Relaxed structures: P63/mmc Ti(0001) on Pa-3 PdAs2(100)

15 cells of Ti(0001) on 3 of PdAs2(100), with [11-20] along [011]; the film is strained by +0.5% and −3.3% in the plane and +0.7% along its normal. The learned potential PET-MAD placed the film on the substrate, for up to three pairs of terminations. DFT then relaxed up to 6 Å on each side of the interface, with the rest of the substrate held and the rest of the film rigid, and the same atoms of each slab alone.

The interface (As48Pd24Ti75), relaxed in r2SCAN+rVV10:
147
Lattice="6.01 6.01 0 -12.0201 6.01 0 0 0 34.56" pbc="T T F"
As -0.776 0.868 6.556
As -2.233 3.872 6.554
As 3.777 3.872 6.554
As -6.786 6.878 6.556
As -0.776 6.878 6.556
As -2.233 9.882 6.554
Pd -6.056 3.07 7.306
Pd -0.046 3.07 7.306
Pd -8.971 6.071 7.308
Pd -2.961 6.071 7.308
Pd 3.049 6.071 7.308
Pd -6.056 9.08 7.306
As -3.692 2.389 7.781
As 2.318 2.389 7.781
As -5.325 5.396 7.781
As 0.685 5.396 7.781
As -3.692 8.399 7.781
As -5.325 11.406 7.781
As -0.708 2.295 9.538
As -8.307 5.301 9.541
As -2.297 5.301 9.541
As 3.713 5.301 9.541
As -6.718 8.305 9.538
As -0.708 8.305 9.538
Pd -3.015 2.997 10.209
Pd 2.995 2.997 10.209
Pd -6 6.003 10.212
Pd 0.011 6.003 10.212
Pd -3.015 9.007 10.209
Pd -5.999 12.013 10.212
As -5.3 3.709 10.892
As 0.71 3.709 10.892
As -9.723 6.715 10.893
As -3.713 6.715 10.893
As 2.297 6.715 10.893
As -5.3 9.719 10.892
As -0.692 0.654 12.492
As -2.338 3.657 12.516
As -6.696 6.682 12.531
As -2.323 9.665 12.539
As -0.662 6.676 12.582
As -8.321 9.704 12.553
Pd -0.005 2.961 13.147
Pd 2.999 5.985 13.123
Pd -0.005 8.984 13.125
Pd -9.009 5.964 13.177
Pd -2.988 5.966 13.208
Pd -6.017 8.97 13.213
As -3.766 2.219 13.851
As -5.317 5.236 13.873
As 0.755 5.245 13.917
As -9.701 8.278 13.89
As -5.335 11.273 13.886
As -3.688 8.264 13.953
As -0.813 2.107 15.373
As -8.202 5.097 15.493
As -2.228 5.214 15.511
As -6.764 8.24 15.6
Pd -2.957 2.941 16.153
Pd -11.984 6.021 16.248
Pd 0.04 5.774 16.323
Pd -6.009 5.97 16.29
Pd -9.033 8.828 16.358
Pd -3.08 8.968 16.406
As 0.599 3.412 16.752
As -9.599 6.496 16.783
As -0.872 8.017 16.767
As -5.064 3.824 16.936
As -3.721 6.64 16.906
As -5.38 9.784 16.892
As 3.849 5.115 16.995
As 2.119 6.884 17.177
Ti -1.205 1.987 18.308
Ti -1.92 4.877 18.377
Ti -7.661 6.561 18.703
Ti -6.867 3.765 18.754
Ti -10.471 7.516 18.857
Ti -3.537 10.591 18.858
Ti -6.32 11.256 18.95
Ti -3.795 2.884 18.985
Ti 0.958 4.264 18.998
Ti -4.742 5.602 18.995
Ti 0.118 6.906 18.965
Ti -2.638 7.646 18.995
Ti -5.39 8.365 18.959
Ti -8.273 9.35 18.97
Ti 3.079 6.053 19.37
Ti -0.856 3.714 20.899
Ti -0.084 1.032 21.009
Ti -6.499 5.381 21.048
Ti -9.245 6.228 21.063
Ti -1.521 6.449 21.13
Ti -7.135 8.083 21.13
Ti 0.38 8.663 21.084
Ti -2.368 9.373 21.128
Ti 2.061 3.01 21.199
Ti -3.518 4.578 21.17
Ti -4.347 7.321 21.245
Ti -5.115 10.126 21.199
Ti -2.766 1.839 21.317
Ti 4.175 4.845 21.346
Ti 1.197 5.803 21.317
Ti -1.083 2.092 23.518
Ti -3.888 2.893 23.518
Ti -6.693 3.694 23.518
Ti 0.92 4.095 23.518
Ti -1.885 4.896 23.518
Ti -4.689 5.698 23.518
Ti 2.923 6.098 23.518
Ti -7.494 6.499 23.518
Ti 0.119 6.9 23.518
Ti -10.299 7.3 23.518
Ti -2.686 7.701 23.518
Ti -5.491 8.502 23.518
Ti -8.295 9.304 23.518
Ti -3.487 10.506 23.518
Ti -6.292 11.307 23.518
Ti 0.043 0.959 25.888
Ti -2.762 1.76 25.888
Ti 2.046 2.962 25.888
Ti -0.759 3.763 25.888
Ti -3.563 4.565 25.888
Ti 4.049 4.965 25.888
Ti -6.368 5.366 25.888
Ti 1.245 5.767 25.888
Ti -9.173 6.167 25.888
Ti -1.56 6.568 25.888
Ti -4.365 7.369 25.888
Ti -7.169 8.171 25.888
Ti 0.443 8.571 25.888
Ti -2.361 9.373 25.888
Ti -5.166 10.174 25.888
Ti -1.113 2.107 28.079
Ti -3.918 2.909 28.079
Ti -6.723 3.71 28.079
Ti 0.89 4.111 28.079
Ti -1.915 4.912 28.079
Ti -4.719 5.713 28.079
Ti 2.893 6.114 28.079
Ti -7.524 6.515 28.079
Ti 0.088 6.915 28.079
Ti -10.329 7.316 28.079
Ti -2.716 7.717 28.079
Ti -5.521 8.518 28.079
Ti -8.325 9.319 28.079
Ti -3.518 10.522 28.079
Ti -6.322 11.323 28.079

The strained slab of P63/mmc Ti(0001) alone (Ti75), relaxed in r2SCAN+rVV10:
75
Lattice="6.01 6.01 0 -12.0201 6.01 0 0 0 22.4" pbc="T T F"
Ti -1.128 2.193 6.645
Ti -6.736 3.796 6.647
Ti -1.929 4.997 6.648
Ti -4.733 5.8 6.644
Ti 2.88 6.198 6.646
Ti -7.538 6.599 6.65
Ti 0.075 7.003 6.644
Ti -10.343 7.402 6.647
Ti -5.534 8.602 6.649
Ti -8.34 9.405 6.646
Ti -3.531 10.607 6.643
Ti -3.932 2.994 6.652
Ti 0.875 4.195 6.65
Ti -2.729 7.803 6.651
Ti -6.335 11.408 6.651
Ti 0.024 1.04 8.819
Ti -2.778 1.838 8.819
Ti 2.029 3.041 8.819
Ti -0.78 3.841 8.82
Ti -3.582 4.646 8.819
Ti 4.03 5.043 8.819
Ti -6.384 5.445 8.819
Ti 1.226 5.848 8.817
Ti -9.193 6.246 8.819
Ti -1.576 6.647 8.818
Ti -4.383 7.447 8.82
Ti -7.189 8.252 8.818
Ti 0.423 8.65 8.82
Ti -2.38 9.456 8.819
Ti -5.182 10.253 8.818
Ti -1.091 2.158 11.201
Ti -3.896 2.959 11.201
Ti -6.7 3.76 11.201
Ti 0.912 4.161 11.201
Ti -1.892 4.962 11.201
Ti -4.697 5.764 11.201
Ti 2.916 6.164 11.201
Ti -7.502 6.565 11.201
Ti 0.111 6.966 11.201
Ti -10.306 7.366 11.201
Ti -2.694 7.767 11.201
Ti -5.498 8.568 11.201
Ti -8.303 9.37 11.201
Ti -3.495 10.572 11.201
Ti -6.3 11.373 11.201
Ti 0.035 1.024 13.571
Ti -2.77 1.826 13.571
Ti 2.038 3.028 13.571
Ti -0.766 3.829 13.571
Ti -3.571 4.631 13.571
Ti 4.042 5.031 13.571
Ti -6.376 5.432 13.571
Ti 1.237 5.833 13.571
Ti -9.18 6.233 13.571
Ti -1.568 6.634 13.571
Ti -4.372 7.435 13.571
Ti -7.177 8.237 13.571
Ti 0.436 8.637 13.571
Ti -2.369 9.439 13.571
Ti -5.174 10.24 13.571
Ti -1.121 2.174 15.762
Ti -3.926 2.975 15.762
Ti -6.73 3.776 15.762
Ti 0.882 4.177 15.762
Ti -1.922 4.978 15.762
Ti -4.727 5.779 15.762
Ti 2.886 6.18 15.762
Ti -7.532 6.581 15.762
Ti 0.081 6.982 15.762
Ti -10.336 7.382 15.762
Ti -2.724 7.783 15.762
Ti -5.528 8.584 15.762
Ti -8.333 9.386 15.762
Ti -3.525 10.588 15.762
Ti -6.33 11.389 15.762
